Relaxed structures from a DFT study of a Ge vacancy near the interface of SiO2 on relaxed Si0.75Ge0.25(001)

They can include metastable forms and reference structures, such as a clean host or a free molecule. Learned potentials proposed many of the starting structures, and made any amorphous part.

A periodic cell (Ge23H4O72Si112, charge -1, net moment 1 μB), relaxed in r2SCAN:
211
Lattice="10.9898 0 0 0 10.9898 0 0.0872 0.6446 30.3031" pbc="T T T"
H 2.728 8.339 0.034
O 10.633 5.243 0.128
O 10.918 0.371 0.3
O 5.293 9.12 0.428
O 3.509 10.948 0.386
Ge 6.606 1.208 0.552
Ge 1.728 7.316 0.557
Si 4.696 4.706 0.711
Si 6.574 6.264 0.73
Si 0.958 1.533 0.836
Si 9.868 10.195 0.793
Si 9.507 4.362 0.902
Si 5.774 8.231 1.733
Si 2.739 0.4 1.808
Si 5.593 2.908 1.949
Si 2.881 5.698 1.899
Si 0.112 8.499 1.936
Si 8.207 0.208 2.058
Si 10.828 2.966 2.197
Si 8.21 5.662 2.268
Si 4.213 7.106 3.247
Si 4.148 1.608 3.276
Si 1.45 4.334 3.276
Si 9.693 7.148 3.334
Si 6.944 9.665 3.279
Si 1.54 9.828 3.25
Si 9.529 1.552 3.495
Si 6.931 4.158 3.482
Ge 5.507 0.113 4.613
Ge 0.067 0.14 4.686
Si 2.801 2.967 4.672
Ge 0.063 5.696 4.684
Ge 5.508 5.652 4.697
Si 2.859 8.46 4.663
Si 8.341 8.454 4.733
Si 8.278 2.906 4.903
Ge 1.44 1.583 6.088
Si 4.128 4.298 6.109
Si 9.688 4.32 6.139
Ge 1.465 7.096 6.094
Ge 6.95 7.052 6.09
Si 4.164 9.789 6.096
Si 9.682 9.787 6.134
Ge 6.872 1.483 6.151
Si 2.819 0.179 7.476
Si 5.501 2.935 7.483
Si 0.063 2.955 7.493
Si 2.825 5.686 7.498
Si 8.305 5.67 7.495
Si 0.043 8.426 7.507
Si 5.54 8.431 7.465
Si 8.309 11.133 7.511
Si 9.657 1.578 8.822
Si 1.455 4.304 8.837
Si 6.916 4.287 8.788
Si 4.233 7.028 8.833
Si 1.461 9.777 8.832
Si 6.933 9.754 8.838
Si 4.143 1.589 8.851
Si 9.619 7.071 8.858
Si 2.889 3.045 10.224
Si 8.29 2.963 10.193
Ge 11.003 5.645 10.193
Si 8.156 8.322 10.24
Si 2.86 8.396 10.204
Ge 0.045 11.157 10.222
Ge 5.54 11.164 10.196
Ge 6.567 6.768 11.386
Si 4.307 4.477 11.522
Si 9.575 9.733 11.524
Ge 1.482 1.644 11.596
Ge 6.943 1.596 11.619
Si 9.62 4.292 11.613
Ge 1.439 7.029 11.589
Si 4.178 9.778 11.597
Si 5.55 3.058 12.932
Si 8.193 5.693 12.867
Si 5.521 8.362 12.925
Si 10.952 8.399 12.874
Si 2.854 11.192 12.934
Si 0.045 2.98 12.993
Si 2.822 5.616 12.963
Si 8.327 11.141 12.952
Si 1.364 9.79 14.117
Si 9.608 6.978 14.237
Si 6.952 9.716 14.247
Si 4.252 1.627 14.265
Si 9.657 1.592 14.306
Si 6.889 4.414 14.35
Si 4.073 7.071 14.304
Si 1.449 4.286 14.404
Si 8.287 3.016 15.613
Si 2.63 8.43 15.551
Si 8.327 8.378 15.627
Ge 0.071 11.145 15.619
Ge 5.675 11.173 15.611
Si 2.821 2.841 15.73
Ge 11.033 5.737 15.767
Ge 5.46 5.819 15.775
Ge 3.743 10.162 16.676
Si 2.006 0.831 16.822
Si 10.106 9.343 16.827
Si 0.861 7.705 16.945
Si 7.105 1.573 16.977
Si 4.199 4.243 17.065
Si 6.883 7.252 17.125
Ge 9.747 4.144 17.151
H 10.757 3.093 17.63
O 8.338 0.965 17.916
O 7.519 6.132 18.121
H 3.945 9.769 18.13
Si 5.464 2.626 18.242
O 3.276 5.06 18.206
O 6.31 8.4 18.178
O 9.718 9.762 18.389
O 1.835 0.681 18.494
O 1.097 7.592 18.602
O 4.337 1.506 18.678
Si 8.728 5.414 18.911
Si 8.829 10.932 19.059
O 0.859 5.106 19.321
Si 2.895 1.503 19.404
O 2.222 2.951 19.418
Si 2.352 4.527 19.423
O 9.745 6.577 19.446
Si 0.357 6.608 19.649
Si 6.455 9.06 19.645
O 6.085 3.132 19.66
O 7.478 10.303 19.696
O 9.714 0.703 20.205
O 8.072 4.728 20.241
O 5.004 9.587 20.181
Si 6.619 4.202 20.721
O 5.53 5.394 20.834
O 6.983 7.982 20.756
O 3.146 1.044 20.925
O 2.953 4.917 20.867
O 3.791 7.376 20.879
O 0.75 6.931 21.183
Si 4.109 5.883 21.404
Si 4.192 8.856 21.384
Si 10.266 11.299 21.678
O 0.861 0.482 21.95
O 2.869 9.643 21.852
O 9.957 9.725 21.854
O 6.766 3.446 22.136
Si 2.445 11.194 22.104
Si 6.736 8.023 22.36
O 5.263 8.677 22.615
Si 0.44 6.646 22.737
O 9.462 1.135 22.809
O 6.862 6.529 22.938
O 4.056 5.847 23.017
O 10.933 5.152 23.126
O 10.124 7.493 23.133
O 7.832 8.914 23.13
Si 9.441 8.931 23.15
O 2.993 0.601 23.572
O 1.758 6.987 23.624
O 5.004 2.229 23.742
Si 6.357 3.089 23.65
Si 9.074 1.837 24.21
Si 3.106 6.324 24.239
O 7.506 2.157 24.268
O 9.922 3.18 24.365
Si 10.047 4.77 24.434
Si 7.047 5.868 24.402
O 6.213 4.479 24.477
O 8.605 5.493 24.549
O 9.893 9.576 24.525
Si 3.94 1.39 24.62
O 2.784 5.034 25.141
O 3.894 7.403 25.151
O 3.026 2.446 25.425
O 9.378 0.922 25.499
O 6.494 6.939 25.497
O 4.659 11.427 25.73
O 10.84 5.175 25.776
Si 10.07 10.498 25.798
O 0.673 10.669 26.01
Si 3.159 3.863 26.174
Si 5.13 7.517 26.2
O 5.231 9.058 26.687
O 4.612 4.055 26.855
Si 4.499 10.467 27.043
O 9.411 9.814 27.11
O 2.914 10.249 27.291
O 2.165 3.886 27.42
Si 10.58 5.125 27.364
Si 1.439 10.857 27.421
O 4.867 6.594 27.503
O 9.083 5.646 27.709
O 1.374 1.423 27.787
O 10.72 3.603 27.951
Si 5.145 5.07 27.996
O 0.673 6.142 28.029
O 6.714 4.71 28.115
Si 1.185 2.942 28.264
O 5.068 11.091 28.443
O 0.627 10.006 28.531
Si 10.058 9.524 28.564
Si 7.955 5.432 28.845
O 10.093 7.975 28.97
O 4.441 4.908 29.444
Si 0.32 6.967 29.388
O 7.383 6.813 29.513
H 7.402 2.382 29.618
O 9.242 10.325 29.7
O 1.556 3.018 29.825
O 8.567 4.478 30.02
Si 5.072 11.222 30.089

A periodic cell (Ge23H4O72Si112), relaxed in r2SCAN:
211
Lattice="10.9898 0 0 0 10.9898 0 0.0872 0.6446 30.3031" pbc="T T T"
H 2.728 8.346 0.042
O 10.631 5.254 0.139
O 10.913 0.377 0.305
O 5.285 9.126 0.431
O 3.508 10.956 0.378
Ge 6.602 1.211 0.55
Ge 1.722 7.32 0.547
Si 4.684 4.702 0.713
Si 6.559 6.261 0.72
Si 0.955 1.544 0.823
Si 9.862 10.198 0.782
Si 9.501 4.367 0.894
Si 5.765 8.229 1.725
Si 2.734 0.409 1.792
Si 2.867 5.704 1.897
Si 0.105 8.501 1.925
Si 5.59 2.905 1.952
Si 8.201 0.209 2.052
Si 10.825 2.971 2.186
Si 8.196 5.663 2.257
Si 4.205 7.112 3.241
Si 1.534 9.839 3.229
Si 4.141 1.602 3.274
Si 1.434 4.34 3.275
Si 9.673 7.152 3.317
Si 6.939 9.661 3.271
Si 9.532 1.554 3.478
Si 6.929 4.16 3.478
Si 2.85 8.481 4.639
Ge 5.498 11.084 4.607
Ge 0.061 0.14 4.67
Si 2.788 2.964 4.66
Ge 0.027 5.7 4.673
Ge 5.501 5.656 4.684
Si 8.332 8.456 4.728
Si 8.289 2.907 4.886
Ge 1.426 7.131 6.036
Ge 6.89 1.463 6.106
Ge 1.427 1.58 6.078
Si 4.12 4.299 6.083
Ge 6.943 7.051 6.086
Si 4.153 9.784 6.106
Si 9.675 9.792 6.123
Si 9.673 4.321 6.152
Si 5.519 2.901 7.405
Si 2.759 5.711 7.398
Si 2.8 0.185 7.473
Si 0.056 2.942 7.491
Si 8.286 5.674 7.506
Si 0.035 8.444 7.496
Si 5.533 8.42 7.468
Si 8.312 11.134 7.503
Si 4.159 1.612 8.805
Si 9.651 1.577 8.837
Si 1.458 4.336 8.786
Si 6.872 4.255 8.792
Si 4.143 7.006 8.792
Si 9.638 7.067 8.85
Si 1.449 9.785 8.844
Si 6.912 9.777 8.833
Si 3.113 3.287 10.107
Si 5.208 5.333 10.087
Ge 0.111 0.245 10.217
Si 8.272 2.949 10.192
Ge 0.034 5.639 10.202
Si 2.829 8.391 10.2
Si 8.195 8.367 10.2
Ge 5.521 11.197 10.201
Ge 6.696 6.862 11.508
Si 9.616 9.779 11.528
Ge 6.796 1.733 11.646
Ge 1.628 1.794 11.562
Si 9.629 4.271 11.604
Ge 1.571 6.885 11.62
Si 4.16 9.784 11.581
Si 8.215 5.637 12.915
Si 5.471 8.368 12.949
Si 11.004 8.357 12.872
Si 2.865 11.227 12.928
Si 0.078 2.988 12.989
Si 5.283 3.268 13.031
Si 8.279 11.197 12.954
Si 3.022 5.361 13.061
Si 1.37 9.806 14.101
Si 9.62 6.985 14.239
Si 6.95 9.72 14.239
Si 4.22 1.634 14.326
Si 9.668 1.601 14.3
Si 4.08 7.023 14.338
Si 6.842 4.431 14.4
Si 1.45 4.251 14.467
Si 2.616 8.426 15.533
Si 8.28 3.011 15.615
Si 8.324 8.381 15.624
Ge 0.071 11.138 15.621
Ge 5.671 11.159 15.628
Si 2.787 2.808 15.815
Ge 11.018 5.737 15.782
Ge 5.471 5.842 15.853
Ge 3.742 10.132 16.693
Si 10.097 9.345 16.835
Si 2 0.795 16.873
Si 0.851 7.708 16.949
Si 7.109 1.561 16.986
Si 4.196 4.237 17.106
Ge 9.728 4.147 17.171
Si 6.896 7.277 17.162
H 10.748 3.095 17.624
O 8.348 0.964 17.914
O 7.535 6.158 18.147
H 3.955 9.705 18.135
O 3.281 5.065 18.235
O 6.339 8.441 18.191
Si 5.467 2.611 18.266
O 9.703 9.758 18.391
O 1.842 0.646 18.538
O 1.103 7.587 18.597
O 4.341 1.49 18.696
Si 8.732 5.425 18.941
Si 8.834 10.941 19.074
O 0.862 5.103 19.326
Si 2.9 1.493 19.434
O 2.228 2.943 19.411
Si 2.352 4.52 19.447
O 9.759 6.583 19.457
O 6.12 3.115 19.664
Si 0.371 6.609 19.661
Si 6.464 9.084 19.673
O 7.48 10.333 19.721
O 9.736 0.713 20.2
O 5.003 9.594 20.19
O 8.076 4.733 20.261
Si 6.625 4.192 20.738
O 5.524 5.373 20.83
O 6.991 7.997 20.77
O 2.949 4.909 20.889
O 3.804 7.371 20.875
O 3.15 1.053 20.957
O 0.771 6.937 21.186
Si 4.112 5.879 21.414
Si 4.192 8.852 21.391
Si 10.267 11.303 21.683
O 2.865 9.637 21.848
O 9.935 9.732 21.842
O 0.861 0.472 21.962
O 6.768 3.435 22.148
Si 2.444 11.185 22.123
Si 6.735 8.026 22.377
O 5.261 8.679 22.622
Si 0.447 6.652 22.741
O 9.458 1.144 22.805
O 6.853 6.526 22.94
O 4.063 5.856 23.024
O 10.936 5.158 23.122
O 10.128 7.5 23.121
Si 9.441 8.935 23.148
O 7.832 8.909 23.151
O 2.995 0.582 23.59
O 1.762 6.992 23.63
O 5.003 2.222 23.749
Si 6.358 3.08 23.665
Si 9.077 1.84 24.212
Si 3.108 6.325 24.247
O 7.507 2.15 24.282
O 9.919 3.186 24.358
Si 10.045 4.775 24.428
Si 7.044 5.865 24.406
O 6.213 4.475 24.485
O 8.604 5.498 24.544
O 9.915 9.587 24.511
Si 3.942 1.382 24.63
O 2.784 5.027 25.134
O 3.892 7.401 25.165
O 3.023 2.437 25.431
O 9.397 0.926 25.498
O 6.491 6.934 25.504
O 4.665 11.421 25.737
O 10.837 5.181 25.772
Si 10.085 10.5 25.792
O 0.686 10.663 26.015
Si 3.155 3.858 26.171
Si 5.13 7.512 26.21
O 5.233 9.053 26.701
O 4.603 4.049 26.861
Si 4.503 10.463 27.048
O 9.417 9.812 27.1
O 2.921 10.252 27.312
O 2.153 3.889 27.412
Si 10.572 5.126 27.357
Si 1.443 10.855 27.428
O 4.866 6.589 27.514
O 9.075 5.649 27.705
O 1.367 1.422 27.796
O 10.709 3.604 27.947
Si 5.137 5.063 27.999
O 0.663 6.142 28.031
O 6.706 4.699 28.123
Si 1.176 2.945 28.255
O 5.08 11.094 28.444
O 0.625 10.004 28.537
Si 10.055 9.526 28.557
Si 7.948 5.43 28.838
O 10.083 7.98 28.976
Si 0.31 6.97 29.382
O 4.432 4.9 29.451
O 7.372 6.81 29.511
H 7.403 2.394 29.624
O 9.237 10.331 29.691
O 1.547 3.031 29.818
O 8.566 4.481 30.016
Si 5.071 11.226 30.083

A periodic cell (Ge23H4O72Si112), relaxed in r2SCAN:
211
Lattice="10.9898 0 0 0 10.9898 0 0.0872 0.6446 30.3031" pbc="T T T"
H 2.739 8.347 0.026
O 10.646 5.247 0.131
O 10.92 0.375 0.298
O 5.299 9.126 0.424
O 3.512 10.948 0.378
Ge 6.608 1.214 0.536
Ge 1.734 7.323 0.537
Si 4.697 4.71 0.705
Si 6.577 6.267 0.724
Si 0.96 1.539 0.825
Si 9.868 10.197 0.779
Si 9.512 4.367 0.89
Si 5.776 8.238 1.725
Si 2.743 0.404 1.794
Si 5.601 2.913 1.939
Si 2.881 5.707 1.886
Si 0.118 8.503 1.917
Si 8.207 0.216 2.042
Si 10.83 2.969 2.187
Si 8.216 5.665 2.261
Si 4.208 7.116 3.237
Si 1.537 9.836 3.234
Si 4.151 1.614 3.259
Si 1.451 4.341 3.257
Si 9.698 7.157 3.314
Si 6.948 9.678 3.267
Si 9.531 1.553 3.48
Si 6.937 4.161 3.474
Ge 5.51 0.126 4.602
Si 2.797 2.968 4.647
Ge 0.069 0.146 4.677
Ge 0.065 5.702 4.667
Ge 5.507 5.659 4.678
Si 2.853 8.475 4.651
Si 8.35 8.468 4.71
Si 8.288 2.906 4.894
Ge 6.881 1.488 6.144
Ge 1.442 1.591 6.077
Si 4.122 4.297 6.076
Si 9.704 4.317 6.122
Ge 1.452 7.115 6.075
Ge 6.962 7.064 6.052
Si 4.156 9.811 6.079
Si 9.682 9.795 6.124
Si 5.542 8.439 7.422
Si 2.823 0.2 7.478
Si 0.076 2.961 7.495
Si 5.504 2.955 7.461
Si 2.815 5.688 7.457
Si 8.306 5.672 7.458
Si 0.033 8.435 7.507
Si 8.309 11.13 7.513
Si 4.159 1.619 8.849
Si 9.639 1.604 8.81
Si 1.472 4.326 8.837
Si 6.843 4.388 8.762
Si 4.278 6.983 8.761
Si 9.606 7.056 8.844
Si 6.907 9.749 8.828
Si 1.474 9.773 8.818
Si 8.238 3.014 10.168
Si 2.976 3.139 10.224
Ge 11 5.649 10.195
Si 8.094 8.268 10.213
Si 2.895 8.356 10.178
Ge 0.048 11.172 10.213
Ge 5.536 11.173 10.198
Si 9.548 9.709 11.52
Ge 6.945 1.608 11.612
Ge 1.519 1.691 11.59
Si 9.617 4.278 11.601
Si 4.443 4.606 11.622
Ge 6.521 6.715 11.582
Ge 1.449 7.03 11.581
Si 4.162 9.778 11.579
Si 8.209 5.622 12.935
Si 10.953 8.397 12.866
Si 8.322 11.142 12.944
Si 2.845 11.194 12.927
Si 0.044 2.979 12.991
Si 5.578 3.05 12.978
Si 2.818 5.642 12.998
Si 5.445 8.38 12.983
Si 1.352 9.797 14.116
Si 9.608 6.99 14.245
Si 6.955 9.717 14.247
Si 4.234 1.624 14.271
Si 9.66 1.582 14.307
Si 1.442 4.282 14.411
Si 6.895 4.384 14.424
Si 4.039 7.079 14.372
Si 8.316 8.378 15.633
Si 2.602 8.453 15.58
Ge 0.065 11.14 15.629
Ge 5.663 11.17 15.611
Si 2.812 2.841 15.739
Si 8.31 2.994 15.652
Ge 11.025 5.734 15.776
Ge 5.453 5.816 15.809
Ge 3.735 10.174 16.692
Si 1.996 0.837 16.835
Si 10.089 9.343 16.84
Si 7.101 1.556 16.991
Si 0.84 7.71 16.961
Si 4.19 4.237 17.085
Si 6.881 7.251 17.143
Ge 9.765 4.135 17.181
H 10.794 3.097 17.643
O 8.33 0.944 17.922
O 7.532 6.12 18.11
H 3.955 9.775 18.14
O 3.261 5.059 18.209
O 6.314 8.399 18.187
Si 5.456 2.614 18.257
O 9.703 9.751 18.399
O 1.824 0.68 18.5
O 1.091 7.594 18.608
O 4.324 1.502 18.688
Si 8.73 5.415 18.928
Si 8.821 10.924 19.079
O 0.851 5.111 19.325
Si 2.882 1.501 19.419
O 2.211 2.95 19.41
Si 2.342 4.526 19.433
O 9.742 6.585 19.45
O 6.102 3.122 19.657
Si 0.354 6.612 19.665
Si 6.448 9.056 19.663
O 7.467 10.301 19.711
O 9.712 0.701 20.209
O 8.069 4.729 20.248
O 4.993 9.579 20.182
Si 6.617 4.194 20.731
O 5.521 5.379 20.827
O 6.976 7.974 20.765
O 3.13 1.043 20.936
O 2.947 4.91 20.872
O 3.788 7.368 20.876
O 0.75 6.936 21.192
Si 4.105 5.877 21.408
Si 4.182 8.848 21.389
Si 10.255 11.293 21.688
O 2.858 9.637 21.849
O 9.936 9.718 21.846
O 0.85 0.471 21.959
O 6.763 3.437 22.14
Si 2.433 11.184 22.114
Si 6.727 8.016 22.371
O 5.254 8.671 22.617
Si 0.436 6.646 22.747
O 9.448 1.129 22.813
O 6.851 6.519 22.94
O 4.053 5.846 23.018
O 10.928 5.15 23.122
O 10.119 7.492 23.138
O 7.823 8.905 23.14
Si 9.432 8.927 23.151
O 2.986 0.59 23.578
O 1.755 6.985 23.63
O 4.997 2.221 23.737
Si 6.351 3.081 23.657
Si 9.067 1.833 24.216
Si 3.105 6.322 24.244
O 7.499 2.153 24.278
O 9.919 3.174 24.359
Si 10.041 4.764 24.429
Si 7.041 5.859 24.406
O 6.203 4.473 24.479
O 8.598 5.484 24.547
O 9.897 9.586 24.515
Si 3.937 1.383 24.621
O 2.785 5.028 25.139
O 3.893 7.4 25.153
O 3.024 2.438 25.428
O 9.377 0.922 25.506
O 6.492 6.932 25.501
O 4.661 11.42 25.725
O 10.837 5.172 25.77
Si 10.072 10.498 25.795
O 0.674 10.668 26.011
Si 3.159 3.858 26.172
Si 5.129 7.513 26.202
O 5.231 9.054 26.691
O 4.609 4.048 26.858
Si 4.499 10.463 27.038
O 9.412 9.803 27.103
O 2.916 10.252 27.297
O 2.16 3.886 27.415
Si 10.577 5.125 27.356
Si 1.439 10.856 27.421
O 4.863 6.591 27.506
O 9.083 5.652 27.704
O 1.368 1.421 27.795
O 10.715 3.606 27.951
Si 5.142 5.067 27.993
O 0.671 6.144 28.022
O 6.712 4.71 28.117
Si 1.181 2.943 28.258
O 5.074 11.093 28.436
O 0.626 10.001 28.53
Si 10.057 9.521 28.557
Si 7.954 5.436 28.837
O 10.089 7.975 28.979
O 4.44 4.906 29.445
Si 0.32 6.968 29.378
O 7.384 6.817 29.511
H 7.407 2.394 29.607
O 9.24 10.328 29.691
O 1.555 3.027 29.82
O 8.57 4.485 30.015
Si 5.075 11.225 30.076

A periodic cell (Ge23H4O72Si112), relaxed in r2SCAN:
211
Lattice="10.9898 0 0 0 10.9898 0 0.0872 0.6446 30.3031" pbc="T T T"
H 2.723 8.351 0.077
O 10.633 5.254 0.154
O 10.918 0.366 0.345
O 3.513 10.952 0.411
O 5.296 9.126 0.456
Ge 6.602 1.206 0.565
Ge 1.72 7.318 0.575
Si 4.689 4.705 0.734
Si 6.572 6.271 0.76
Si 9.863 10.19 0.817
Si 0.96 1.537 0.853
Si 9.506 4.37 0.918
Si 2.744 0.401 1.83
Si 5.768 8.244 1.765
Si 2.875 5.703 1.922
Si 5.587 2.895 1.974
Si 0.107 8.494 1.963
Si 8.197 0.21 2.08
Si 10.83 2.973 2.216
Si 8.211 5.663 2.295
Si 4.151 1.588 3.326
Si 1.452 4.337 3.306
Si 4.213 7.107 3.266
Si 6.934 9.691 3.331
Si 1.542 9.827 3.267
Si 9.686 7.151 3.37
Si 9.522 1.559 3.506
Si 6.916 4.163 3.493
Ge 0.065 0.147 4.688
Ge 5.505 0.116 4.73
Si 2.814 2.97 4.702
Ge 0.065 5.701 4.719
Ge 5.503 5.656 4.722
Si 2.877 8.463 4.679
Si 8.324 8.458 4.767
Si 8.264 2.919 4.91
Ge 1.448 1.572 6.09
Si 9.673 4.313 6.147
Ge 6.936 7.047 6.134
Ge 1.488 7.109 6.102
Si 9.674 9.806 6.135
Ge 6.87 1.57 6.242
Si 4.136 4.31 6.153
Si 4.173 9.712 6.191
Si 2.842 0.184 7.483
Si 0.027 2.921 7.47
Si 2.784 5.652 7.527
Si 8.339 5.704 7.521
Si 0.082 8.465 7.48
Si 8.287 11.135 7.52
Si 5.528 3.074 7.628
Si 5.503 8.284 7.623
Si 9.645 1.566 8.82
Si 1.388 4.265 8.813
Si 9.699 7.106 8.822
Si 6.916 9.745 8.838
Si 1.473 9.798 8.827
Si 4.153 1.604 8.854
Si 6.982 4.491 9.01
Si 4.141 6.811 9.074
Si 2.787 2.978 10.184
Si 8.333 2.969 10.221
Ge 11.007 5.648 10.192
Si 2.805 8.394 10.229
Si 8.3 8.423 10.179
Ge 0.056 11.169 10.215
Ge 5.542 11.17 10.191
Si 4.112 4.554 11.298
Ge 6.903 6.804 11.258
Si 9.616 9.797 11.546
Ge 1.472 1.595 11.614
Ge 6.925 1.629 11.602
Si 9.688 4.259 11.631
Ge 1.386 7.054 11.614
Si 4.188 9.755 11.565
Si 5.503 3.178 12.778
Si 5.537 8.271 12.804
Si 2.767 5.612 12.933
Si 8.282 5.664 12.877
Si 10.938 8.428 12.9
Si 2.881 11.169 12.927
Si 8.31 11.171 12.94
Si 0.074 2.947 13.015
Si 1.381 9.794 14.125
Si 4.256 1.688 14.173
Si 4.088 7.033 14.245
Si 6.964 9.67 14.167
Si 9.651 1.591 14.313
Si 6.862 4.429 14.288
Si 9.633 6.992 14.259
Si 1.45 4.274 14.413
Si 2.662 8.42 15.521
Ge 5.68 11.185 15.497
Si 8.261 3.028 15.576
Si 8.325 8.383 15.62
Ge 0.078 11.149 15.62
Si 2.845 2.837 15.707
Ge 0.055 5.73 15.777
Ge 5.467 5.818 15.75
Ge 3.773 10.176 16.611
Si 2.027 0.829 16.802
Si 10.118 9.342 16.821
Si 7.107 1.551 16.932
Si 0.888 7.701 16.938
Si 4.218 4.236 17.047
Ge 9.72 4.146 17.137
Si 6.877 7.257 17.114
H 10.715 3.067 17.584
O 8.341 0.938 17.864
O 7.517 6.132 18.097
H 4.039 9.809 18.06
Si 5.482 2.614 18.222
O 3.288 5.051 18.177
O 6.298 8.398 18.16
O 9.719 9.753 18.377
O 1.87 0.663 18.467
O 1.113 7.591 18.592
O 4.355 1.507 18.674
Si 8.72 5.423 18.906
Si 8.822 10.927 19.039
O 0.865 5.101 19.273
Si 2.908 1.499 19.394
O 2.225 2.943 19.372
Si 2.356 4.52 19.394
O 9.755 6.583 19.407
O 6.142 3.14 19.609
Si 0.366 6.599 19.633
Si 6.441 9.059 19.633
O 7.462 10.305 19.662
O 9.7 0.699 20.187
O 8.072 4.757 20.245
O 4.986 9.579 20.158
Si 6.62 4.205 20.708
O 6.976 7.985 20.741
O 2.947 4.91 20.839
O 5.515 5.381 20.81
O 3.147 1.051 20.917
O 3.781 7.372 20.871
O 0.748 6.896 21.171
Si 4.097 5.876 21.393
Si 4.18 8.854 21.372
Si 10.26 11.311 21.667
O 2.86 9.649 21.835
O 0.858 0.496 21.922
O 9.953 9.739 21.859
O 6.745 3.435 22.114
Si 2.439 11.2 22.095
Si 6.729 8.026 22.349
O 5.257 8.682 22.597
Si 0.43 6.632 22.73
O 9.466 1.16 22.794
O 6.849 6.53 22.926
O 4.04 5.833 23.004
O 10.92 5.144 23.135
O 10.115 7.49 23.101
O 7.826 8.915 23.115
Si 9.436 8.928 23.146
O 2.982 0.603 23.567
Si 6.345 3.086 23.637
O 1.748 6.976 23.615
O 4.993 2.225 23.738
Si 9.066 1.838 24.205
O 7.499 2.16 24.25
Si 3.097 6.314 24.233
O 9.914 3.178 24.396
Si 10.034 4.769 24.445
Si 7.034 5.868 24.393
O 6.2 4.479 24.459
O 8.592 5.494 24.545
O 9.883 9.543 24.538
Si 3.932 1.387 24.62
O 2.78 5.025 25.141
O 3.885 7.394 25.143
O 3.024 2.441 25.436
O 9.354 0.901 25.48
O 6.481 6.936 25.491
O 4.652 11.423 25.73
O 10.822 5.188 25.789
Si 10.053 10.485 25.799
O 0.654 10.667 26.016
Si 3.154 3.86 26.182
Si 5.118 7.514 26.195
O 5.212 9.055 26.687
O 4.602 4.056 26.875
Si 4.487 10.465 27.043
O 9.398 9.817 27.125
O 2.901 10.262 27.296
O 2.155 3.885 27.426
Si 10.568 5.135 27.376
Si 1.423 10.861 27.424
O 4.859 6.596 27.505
O 9.074 5.659 27.733
O 1.346 1.426 27.796
O 10.709 3.616 27.971
Si 5.136 5.077 28.008
O 0.664 6.15 28.045
O 6.705 4.715 28.141
Si 1.173 2.945 28.271
O 0.619 10.009 28.541
O 5.057 11.079 28.454
Si 10.05 9.531 28.576
Si 7.946 5.439 28.866
O 10.084 7.984 28.997
Si 0.311 6.974 29.401
O 4.437 4.927 29.465
O 7.373 6.818 29.545
H 7.411 2.395 29.647
O 9.241 10.331 29.722
O 1.547 3.013 29.836
O 8.562 4.488 30.044
Si 5.068 11.219 30.095
